Relaxed structures: I41md TaAs(001) on P63mc GaN(11-20)

5 cells of TaAs(001) on 2 of GaN(11-20), with [120] along [1-101]; the film is strained by +1.4% and −4.6% in the plane and +1.7% along its normal. The learned potential PET-MAD placed the film on the substrate, for up to three pairs of terminations. DFT then relaxed up to 6 Å on each side of the interface, with the rest of the substrate held and the rest of the film rigid, and the same atoms of each slab alone.

The interface (20 As, 48 Ga, 48 N and 20 Ta atoms), relaxed in r2SCAN+rVV10:
136
Lattice="5.1828 5.512 0 -5.1828 5.512 0 0 0 43.2" pbc="T T F"
N 0.658 4.575 6.938
N -1.933 6.446 6.937
N 3.25 6.446 6.937
N 0.658 10.087 6.938
Ga -0.126 0.725 7.165
Ga -2.718 4.783 7.163
Ga 2.465 4.783 7.163
Ga -0.126 6.237 7.165
N 0.642 1.835 8.524
N -1.95 3.675 8.524
Ga -0.001 3.653 8.485
N 3.233 3.675 8.524
N 0.642 7.347 8.524
Ga -2.591 7.369 8.486
Ga 2.592 7.369 8.486
Ga -0.002 9.165 8.485
Ga -0.005 0.911 10.141
Ga -2.597 4.6 10.141
N 0.632 4.583 10.113
Ga 2.586 4.6 10.141
N -1.96 6.439 10.113
Ga -0.005 6.424 10.141
N 3.223 6.439 10.113
N 0.632 10.095 10.113
N 0.639 1.837 11.708
N -1.953 3.675 11.708
Ga 0 3.675 11.708
N 3.23 3.675 11.708
Ga -2.592 7.349 11.708
N 0.639 7.349 11.708
Ga 2.591 7.349 11.708
Ga 0 9.187 11.708
Ga 0 0.919 13.299
Ga -2.592 4.593 13.299
N 0.639 4.593 13.299
Ga 2.591 4.593 13.299
N -1.953 6.431 13.299
Ga 0 6.431 13.299
N 3.23 6.431 13.299
N 0.639 10.105 13.299
N 0.639 1.837 14.89
N -1.953 3.675 14.89
Ga 0 3.675 14.89
N 3.23 3.675 14.89
Ga -2.592 7.349 14.89
N 0.639 7.349 14.89
Ga 2.591 7.349 14.89
Ga 0 9.187 14.89
Ga 0 0.919 16.482
Ga -2.592 4.593 16.482
N 0.639 4.593 16.482
Ga 2.591 4.593 16.482
N -1.953 6.431 16.482
Ga 0 6.431 16.482
N 3.23 6.431 16.482
N 0.639 10.105 16.482
N 0.639 1.837 18.073
N -1.953 3.675 18.073
Ga 0 3.675 18.073
N 3.23 3.675 18.073
Ga -2.592 7.349 18.073
N 0.639 7.349 18.073
Ga 2.591 7.349 18.073
Ga 0 9.187 18.073
Ga -0.007 0.924 19.647
Ga -2.599 4.587 19.644
N 0.654 4.61 19.641
N 3.228 6.42 19.649
Ga 2.599 4.588 19.688
N -1.948 6.422 19.653
Ga 0.004 6.436 19.686
N 0.63 10.109 19.655
N 0.659 1.883 21.213
N -1.922 3.619 21.19
Ga 0.018 3.718 21.224
Ga 2.572 7.305 21.247
Ga -2.575 7.36 21.233
Ga -0.025 9.172 21.236
N 3.212 3.674 21.317
N 0.629 7.355 21.307
Ga 0.022 0.879 22.703
Ga -2.538 4.597 22.701
N 3.267 6.293 22.744
N 0.713 10.133 22.713
N 0.599 4.69 22.807
N -1.96 6.433 22.795
Ga 2.543 4.468 23.029
Ga 0.003 6.577 23.019
N -2.103 3.717 24.364
Ga -0.133 3.862 24.355
Ga 3.276 7.224 24.395
N 0.293 1.773 24.483
Ga -2.779 6.972 24.483
Ga 0.526 9.534 24.518
N 0.458 7.563 24.728
N 2.676 3.414 24.759
Ta -2.146 4.849 26.227
Ta 0.059 0.503 26.27
Ta -1.075 8.193 26.271
Ta 1.217 3.647 26.44
Ta 1.806 7.141 26.42
As -1.082 2.664 27.338
As 3.148 4.968 27.358
As -0.095 5.87 27.372
As 0.984 9.328 27.433
As -3.071 7.007 27.45
Ta 2.579 3.226 29.318
Ta -0.551 4.294 29.319
Ta 3.607 6.534 29.317
Ta 0.483 7.601 29.323
Ta -3.652 5.408 29.368
As 0.502 2.114 30.348
As 1.53 5.413 30.34
As -2.625 3.198 30.352
As -1.575 6.511 30.361
As -0.548 9.826 30.358
Ta -1.063 2.652 32.345
Ta 3.083 4.857 32.345
Ta -0.027 5.959 32.345
Ta -3.136 7.062 32.345
Ta 1.01 9.266 32.345
As -0.027 0.446 33.341
As 1.01 3.754 33.341
As -2.1 4.856 33.341
As 2.047 7.061 33.341
As -1.063 8.163 33.341
Ta 0.49 2.099 35.327
Ta -2.62 3.201 35.327
Ta 1.526 5.406 35.327
Ta -1.583 6.509 35.327
Ta -0.547 9.816 35.327
As 2.561 3.201 36.335
As -0.549 4.303 36.335
As -3.659 5.406 36.335
As 3.597 6.508 36.335
As 0.488 7.61 36.335

The strained slab of I41md TaAs(001) alone (20 As and 20 Ta atoms), relaxed in r2SCAN+rVV10:
40
Lattice="5.1828 5.512 0 -5.1828 5.512 0 0 0 23.04" pbc="T T F"
Ta -0.044 0.397 6.596
Ta 0.992 3.705 6.599
Ta -2.118 4.806 6.597
Ta 2.028 7.011 6.599
Ta -1.081 8.114 6.595
As -1.081 2.602 7.384
As 3.066 4.807 7.384
As -0.046 5.91 7.385
As -3.154 7.012 7.384
As 0.992 9.216 7.386
Ta 2.547 3.153 9.355
Ta -0.563 4.256 9.355
Ta -3.672 5.358 9.355
Ta 3.583 6.461 9.355
Ta 0.474 7.563 9.355
As 0.474 2.051 10.371
As -2.636 3.153 10.371
As 1.51 5.358 10.371
As -1.599 6.46 10.371
As -0.563 9.768 10.371
Ta -1.081 2.602 12.352
Ta 3.065 4.807 12.352
Ta -0.045 5.909 12.352
Ta -3.154 7.011 12.352
Ta 0.992 9.216 12.352
As -0.044 0.396 13.348
As 0.992 3.704 13.348
As -2.118 4.806 13.348
As 2.029 7.011 13.348
As -1.081 8.113 13.348
Ta 0.472 2.049 15.334
Ta -2.638 3.151 15.334
Ta 1.508 5.356 15.334
Ta -1.601 6.459 15.334
Ta -0.565 9.766 15.334
As 2.543 3.151 16.342
As -0.567 4.253 16.342
As -3.676 5.356 16.342
As 3.579 6.458 16.342
As 0.47 7.56 16.342
